Relaxed structures from a DFT study of a single Ru adatom at a B step (with a triangular microfacet), with Bi in every third site of its edge, of Ru(0001)

They can include metastable forms and reference structures, such as a clean host or a free molecule. Learned potentials proposed many of the starting structures, and made any amorphous part.

A clean slab (BiRu107, net moment 2.8 μB), relaxed in r2SCAN+rVV10 with the first 54 atoms held:
108
Lattice="8.0898 0 0 0 19.1606 0 0 0 24.7" pbc="T T F"
Ru 1.348 0.453 2
Ru 4.045 0.453 2
Ru 6.741 0.453 2
Ru 1.348 11.552 2.346
Ru 4.045 11.552 2.346
Ru 6.741 11.552 2.346
Ru 0 2.73 2.518
Ru 2.696 2.73 2.518
Ru 5.393 2.73 2.518
Ru 0 13.829 2.864
Ru 2.696 13.829 2.864
Ru 5.393 13.829 2.864
Ru 1.348 5.007 3.037
Ru 4.045 5.007 3.037
Ru 6.741 5.007 3.037
Ru 1.348 16.106 3.382
Ru 4.045 16.106 3.382
Ru 6.741 16.106 3.382
Ru 0 7.284 3.555
Ru 2.696 7.284 3.555
Ru 5.393 7.284 3.555
Ru 0 18.383 3.901
Ru 2.696 18.383 3.901
Ru 5.393 18.383 3.901
Ru 1.348 9.561 4.074
Ru 4.045 9.561 4.074
Ru 6.741 9.561 4.074
Ru 1.348 1.499 4.419
Ru 4.045 1.499 4.419
Ru 6.741 1.499 4.419
Ru 0 11.838 4.592
Ru 2.696 11.838 4.592
Ru 5.393 11.838 4.592
Ru 0 3.776 4.937
Ru 2.696 3.776 4.937
Ru 5.393 3.776 4.937
Ru 1.348 14.116 5.11
Ru 4.045 14.116 5.11
Ru 6.741 14.116 5.11
Ru 1.348 6.053 5.456
Ru 4.045 6.053 5.456
Ru 6.741 6.053 5.456
Ru 0 16.393 5.629
Ru 2.696 16.393 5.629
Ru 5.393 16.393 5.629
Ru 0 8.33 5.974
Ru 2.696 8.33 5.974
Ru 5.393 8.33 5.974
Ru 1.348 18.67 6.147
Ru 4.045 18.67 6.147
Ru 6.741 18.67 6.147
Ru 1.348 10.608 6.493
Ru 4.045 10.608 6.493
Ru 6.741 10.608 6.493
Ru -0.001 1.806 6.669
Ru 2.696 1.806 6.667
Ru 5.393 1.806 6.669
Ru 2.696 12.897 7.024
Ru 5.399 12.904 7.004
Ru 8.083 12.904 7.004
Ru 1.348 4.067 7.19
Ru 4.044 4.067 7.19
Ru 6.741 4.068 7.189
Ru 1.347 15.182 7.531
Ru 4.046 15.182 7.531
Ru 6.741 15.176 7.539
Ru 2.696 6.34 7.696
Ru 5.394 6.344 7.697
Ru 8.088 6.344 7.697
Ru 2.696 17.443 8.036
Ru 5.396 17.451 8.036
Ru 8.086 17.451 8.036
Ru 1.347 8.622 8.226
Ru 4.046 8.622 8.226
Ru 6.741 8.62 8.213
Ru 1.35 0.562 8.562
Ru 4.043 0.562 8.562
Ru 6.741 0.558 8.559
Ru 0.01 10.892 8.729
Ru 2.696 10.911 8.706
Ru 5.383 10.892 8.729
Ru 0.003 2.879 9.093
Ru 2.696 2.865 9.085
Ru 5.39 2.879 9.093
Ru 1.353 13.22 9.248
Ru 4.04 13.22 9.248
Ru 6.741 13.213 9.305
Ru 1.34 5.125 9.531
Ru 4.052 5.125 9.531
Ru 6.741 5.104 9.531
Ru 2.696 15.463 9.695
Ru 5.396 15.467 9.709
Ru 8.087 15.467 9.709
Ru 0.008 7.407 10.045
Ru 2.696 7.394 10.043
Ru 5.385 7.407 10.045
Ru 1.347 17.774 10.211
Ru 4.046 17.774 10.211
Ru 6.741 17.771 10.211
Ru 1.307 9.597 10.552
Ru 4.085 9.597 10.552
Ru 6.741 9.695 10.555
Ru 0 0.774 10.682
Ru 2.696 0.769 10.686
Ru 5.393 0.774 10.682
Ru 5.483 11.865 11.051
Ru 8 11.865 11.051
Bi 2.696 11.972 11.553

A clean slab (BiRu107), relaxed in PBEsol with the first 54 atoms held:
108
Lattice="8.0733 0 0 0 19.1215 0 0 0 24.6496" pbc="T T F"
Ru 1.345 0.452 1.996
Ru 4.036 0.452 1.996
Ru 6.727 0.452 1.996
Ru 1.345 11.528 2.341
Ru 4.036 11.528 2.341
Ru 6.727 11.528 2.341
Ru 0 2.725 2.513
Ru 2.691 2.725 2.513
Ru 5.382 2.725 2.513
Ru 0 13.8 2.858
Ru 2.691 13.8 2.858
Ru 5.382 13.8 2.858
Ru 1.345 4.997 3.03
Ru 4.036 4.997 3.03
Ru 6.727 4.997 3.03
Ru 1.345 16.073 3.375
Ru 4.036 16.073 3.375
Ru 6.727 16.073 3.375
Ru 0 7.269 3.548
Ru 2.691 7.269 3.548
Ru 5.382 7.269 3.548
Ru 0 18.345 3.893
Ru 2.691 18.345 3.893
Ru 5.382 18.345 3.893
Ru 1.345 9.542 4.065
Ru 4.036 9.542 4.065
Ru 6.727 9.542 4.065
Ru 1.345 1.496 4.41
Ru 4.036 1.496 4.41
Ru 6.727 1.496 4.41
Ru 0 11.814 4.582
Ru 2.691 11.814 4.582
Ru 5.382 11.814 4.582
Ru 0 3.769 4.927
Ru 2.691 3.769 4.927
Ru 5.382 3.769 4.927
Ru 1.345 14.087 5.1
Ru 4.036 14.087 5.1
Ru 6.727 14.087 5.1
Ru 1.345 6.041 5.445
Ru 4.036 6.041 5.445
Ru 6.727 6.041 5.445
Ru 0 16.359 5.617
Ru 2.691 16.359 5.617
Ru 5.382 16.359 5.617
Ru 0 8.313 5.962
Ru 2.691 8.313 5.962
Ru 5.382 8.313 5.962
Ru 1.345 18.632 6.134
Ru 4.036 18.632 6.134
Ru 6.727 18.632 6.134
Ru 1.345 10.586 6.479
Ru 4.036 10.586 6.479
Ru 6.727 10.586 6.479
Ru -0.001 1.8 6.656
Ru 2.691 1.801 6.654
Ru 5.382 1.8 6.656
Ru 2.691 12.868 7.01
Ru 5.388 12.876 6.99
Ru 8.067 12.876 6.99
Ru 1.345 4.058 7.177
Ru 4.036 4.058 7.177
Ru 6.727 4.059 7.177
Ru 1.344 15.149 7.517
Ru 4.038 15.149 7.517
Ru 6.727 15.143 7.526
Ru 2.691 6.326 7.682
Ru 5.383 6.329 7.682
Ru 8.072 6.329 7.682
Ru 2.691 17.405 8.019
Ru 5.385 17.412 8.02
Ru 8.07 17.412 8.02
Ru 1.345 8.604 8.211
Ru 4.037 8.604 8.211
Ru 6.727 8.599 8.198
Ru 1.347 0.561 8.543
Ru 4.035 0.561 8.543
Ru 6.727 0.558 8.54
Ru 0.01 10.868 8.714
Ru 2.691 10.886 8.693
Ru 5.372 10.868 8.714
Ru 0.002 2.869 9.079
Ru 2.691 2.857 9.072
Ru 5.379 2.869 9.079
Ru 1.349 13.19 9.232
Ru 4.033 13.19 9.232
Ru 6.727 13.183 9.286
Ru 1.338 5.115 9.515
Ru 4.043 5.115 9.515
Ru 6.727 5.097 9.515
Ru 2.691 15.431 9.679
Ru 5.384 15.435 9.693
Ru 8.07 15.435 9.693
Ru 0.006 7.387 10.026
Ru 2.691 7.374 10.026
Ru 5.375 7.387 10.026
Ru 1.344 17.733 10.189
Ru 4.037 17.733 10.189
Ru 6.727 17.73 10.19
Ru 1.304 9.574 10.534
Ru 4.077 9.574 10.534
Ru 6.727 9.666 10.535
Ru -0.001 0.766 10.659
Ru 2.691 0.761 10.662
Ru 5.382 0.766 10.659
Ru 5.472 11.833 11.031
Ru 7.983 11.833 11.031
Bi 2.691 11.942 11.523

A clean slab (BiRu107), relaxed in RPBE with the first 54 atoms held:
108
Lattice="8.2032 0 0 0 19.4292 0 0 0 25.0463" pbc="T T F"
Ru 1.367 0.46 2.028
Ru 4.101 0.46 2.028
Ru 6.836 0.46 2.028
Ru 1.367 11.714 2.379
Ru 4.101 11.714 2.379
Ru 6.836 11.714 2.379
Ru 0 2.769 2.554
Ru 2.734 2.769 2.554
Ru 5.468 2.769 2.554
Ru 0 14.023 2.904
Ru 2.734 14.023 2.904
Ru 5.468 14.023 2.904
Ru 1.367 5.077 3.079
Ru 4.101 5.077 3.079
Ru 6.836 5.077 3.079
Ru 1.367 16.331 3.43
Ru 4.101 16.331 3.43
Ru 6.836 16.331 3.43
Ru 0 7.386 3.605
Ru 2.734 7.386 3.605
Ru 5.468 7.386 3.605
Ru 0 18.64 3.955
Ru 2.734 18.64 3.955
Ru 5.468 18.64 3.955
Ru 1.367 9.695 4.131
Ru 4.101 9.695 4.131
Ru 6.836 9.695 4.131
Ru 1.367 1.52 4.481
Ru 4.101 1.52 4.481
Ru 6.836 1.52 4.481
Ru 0 12.005 4.656
Ru 2.734 12.005 4.656
Ru 5.468 12.005 4.656
Ru 0 3.829 5.007
Ru 2.734 3.829 5.007
Ru 5.468 3.829 5.007
Ru 1.367 14.313 5.182
Ru 4.101 14.313 5.182
Ru 6.836 14.313 5.182
Ru 1.367 6.138 5.532
Ru 4.101 6.138 5.532
Ru 6.836 6.138 5.532
Ru 0 16.622 5.707
Ru 2.734 16.622 5.707
Ru 5.468 16.622 5.707
Ru 0 8.447 6.058
Ru 2.734 8.447 6.058
Ru 5.468 8.447 6.058
Ru 1.367 18.931 6.233
Ru 4.101 18.931 6.233
Ru 6.836 18.931 6.233
Ru 1.367 10.756 6.584
Ru 4.101 10.756 6.584
Ru 6.836 10.756 6.584
Ru 2.734 1.83 6.758
Ru 5.469 1.829 6.76
Ru 8.202 1.829 6.76
Ru 2.734 13.076 7.121
Ru 5.475 13.084 7.099
Ru 8.196 13.084 7.099
Ru 1.367 4.125 7.29
Ru 4.101 4.125 7.29
Ru 6.836 4.125 7.29
Ru 1.365 15.394 7.637
Ru 4.103 15.394 7.637
Ru 6.836 15.388 7.645
Ru 2.734 6.429 7.803
Ru 5.47 6.432 7.804
Ru 8.201 6.432 7.804
Ru 2.734 17.687 8.146
Ru 5.472 17.694 8.147
Ru 8.2 17.694 8.147
Ru 1.366 8.743 8.343
Ru 4.102 8.743 8.343
Ru 6.836 8.739 8.329
Ru 1.369 0.571 8.683
Ru 4.099 0.571 8.683
Ru 6.836 0.568 8.68
Ru 2.734 11.065 8.83
Ru 0.01 11.043 8.853
Ru 5.458 11.043 8.853
Ru 0.003 2.917 9.214
Ru 2.734 2.904 9.205
Ru 5.465 2.917 9.214
Ru 1.372 13.402 9.374
Ru 4.096 13.402 9.374
Ru 6.836 13.396 9.432
Ru 1.359 5.197 9.661
Ru 4.109 5.197 9.661
Ru 6.836 5.178 9.661
Ru 2.734 15.678 9.827
Ru 5.471 15.684 9.84
Ru 8.2 15.684 9.84
Ru 0.008 7.51 10.182
Ru 2.734 7.497 10.181
Ru 5.46 7.51 10.182
Ru 1.366 18.021 10.348
Ru 4.102 18.021 10.348
Ru 6.836 18.019 10.349
Ru 1.326 9.73 10.699
Ru 4.142 9.73 10.699
Ru 6.836 9.826 10.7
Ru -0.001 0.776 10.832
Ru 2.734 0.771 10.836
Ru 5.469 0.776 10.832
Ru 5.564 12.025 11.204
Ru 8.107 12.025 11.204
Bi 2.734 12.142 11.738
